Relaxed structures: Im-3m W(111) on P-3m1 Ti2O(0001)

3 cells of W(111) on 7 of Ti2O(0001), with [1-21] along [5-4-10]; the film is strained by +0.8% and +0.8% in the plane and −0.4% along its normal. The learned potential PET-MAD placed the film on the substrate, for up to three pairs of terminations. DFT then relaxed up to 6 Å on each side of the interface, with the rest of the substrate held and the rest of the film rigid, and the same atoms of each slab alone.

The interface (O21Ti42W39), relaxed in r2SCAN+rVV10:
102
Lattice="-1.4741 7.6595 0 -5.8963 -5.1063 0 0 0 38.4" pbc="T T F"
O -4.423 -2.55 6.518
O -5.898 0.003 6.518
O -2.949 0.003 6.518
O -0.001 0.003 6.518
O -4.423 2.556 6.518
O -1.475 2.556 6.518
O -2.949 5.109 6.518
Ti -5.897 -3.401 7.405
Ti -4.423 -0.848 7.405
Ti -1.475 -0.848 7.405
Ti -5.897 1.705 7.405
Ti -2.949 1.705 7.405
Ti -4.423 4.258 7.405
Ti -1.475 4.258 7.405
Ti -5.896 -1.703 9.754
Ti -2.948 -1.703 9.754
Ti -4.422 0.85 9.754
Ti -1.474 0.85 9.754
Ti -5.896 3.403 9.754
Ti -2.948 3.403 9.754
Ti -1.474 5.956 9.754
O -4.422 -2.553 11.016
O -5.896 0 11.016
O -2.948 0 11.016
O 0 0 11.016
O -4.422 2.553 11.016
O -1.474 2.553 11.016
O -2.948 5.106 11.016
Ti -5.896 -3.404 12.313
Ti -4.422 -0.851 12.313
Ti -1.474 -0.851 12.313
Ti -5.896 1.702 12.313
Ti -2.948 1.702 12.313
Ti -4.422 4.255 12.313
Ti -1.474 4.255 12.313
Ti -5.876 -1.705 14.547
Ti -2.959 -1.723 14.548
Ti -5.907 3.419 14.547
Ti -4.394 0.864 14.566
Ti -1.502 0.866 14.566
Ti -2.95 3.368 14.565
Ti -1.475 5.955 14.556
O -5.897 -5.081 15.791
O -5.873 -0.018 15.79
O -2.989 -0.046 15.776
O -1.415 2.537 15.773
O -4.441 2.607 15.775
O -2.975 5.09 15.79
O -4.423 -2.557 15.881
Ti -1.548 -0.805 17
Ti -5.821 1.735 16.997
Ti -1.482 4.165 16.995
Ti -5.903 -3.483 17.206
Ti -4.486 -0.815 17.202
Ti -4.356 4.282 17.204
Ti -2.954 1.688 18.456
Ti -1.478 5.948 18.91
Ti -2.835 -1.21 19.346
Ti -5.52 3.032 19.348
Ti -6.414 -1.861 19.351
Ti -4.932 0.215 20.125
Ti -0.693 0.712 20.126
Ti -3.243 4.137 20.128
W -4.433 -2.568 21.19
W -2.958 1.687 21.158
W -1.486 5.942 21.312
W -2.488 -0.87 22.102
W -5.408 2.556 22.101
W -0.982 3.373 22.102
W -4.915 -0.012 23.004
W -0.51 0.841 23.004
W -3.452 4.229 23.004
W -4.434 -2.569 23.907
W -2.959 1.686 23.9
W -1.484 5.941 23.916
W -2.47 -0.869 24.797
W -5.413 2.541 24.799
W -0.989 3.385 24.799
W -4.923 -0.015 25.69
W -0.502 0.832 25.69
W -3.448 4.239 25.69
W -4.433 -2.569 26.61
W -2.958 1.686 26.61
W -1.484 5.942 26.61
W -2.467 -0.868 27.527
W -5.415 2.536 27.527
W -0.993 3.387 27.527
W -4.923 -0.018 28.427
W -0.5 0.833 28.427
W -3.449 4.237 28.427
W -4.431 -2.572 29.36
W -2.957 1.683 29.36
W -1.483 5.939 29.36
W -2.463 -0.871 30.268
W -5.411 2.533 30.268
W -0.989 3.384 30.268
W -4.922 -0.022 31.09
W -0.5 0.829 31.09
W -3.448 4.234 31.09
W -4.427 -2.567 31.865
W -2.953 1.688 31.865
W -1.479 5.943 31.865

The strained slab of Im-3m W(111) alone (W39), relaxed in r2SCAN+rVV10:
39
Lattice="-1.4741 7.6595 0 -5.8963 -5.1063 0 0 0 24" pbc="T T F"
W -4.433 -2.576 6.809
W -2.959 1.68 6.809
W -1.485 5.935 6.809
W -2.467 -0.874 7.529
W -5.415 2.53 7.529
W -0.993 3.382 7.529
W -4.923 -0.023 8.238
W -0.501 0.828 8.238
W -3.449 4.232 8.238
W -4.436 -2.575 9.278
W -2.962 1.681 9.278
W -1.488 5.936 9.278
W -2.47 -0.873 10.155
W -5.418 2.531 10.155
W -0.996 3.383 10.155
W -4.926 -0.022 11.063
W -0.504 0.829 11.063
W -3.452 4.234 11.063
W -4.437 -2.574 11.996
W -2.963 1.681 11.996
W -1.489 5.937 11.996
W -2.472 -0.873 12.913
W -5.42 2.531 12.913
W -0.998 3.382 12.913
W -4.927 -0.023 13.813
W -0.505 0.828 13.813
W -3.453 4.232 13.813
W -4.436 -2.577 14.746
W -2.962 1.679 14.746
W -1.488 5.934 14.746
W -2.468 -0.876 15.655
W -5.416 2.529 15.655
W -0.994 3.38 15.655
W -4.927 -0.027 16.477
W -0.505 0.825 16.477
W -3.453 4.229 16.477
W -4.432 -2.572 17.251
W -2.958 1.683 17.251
W -1.484 5.939 17.251
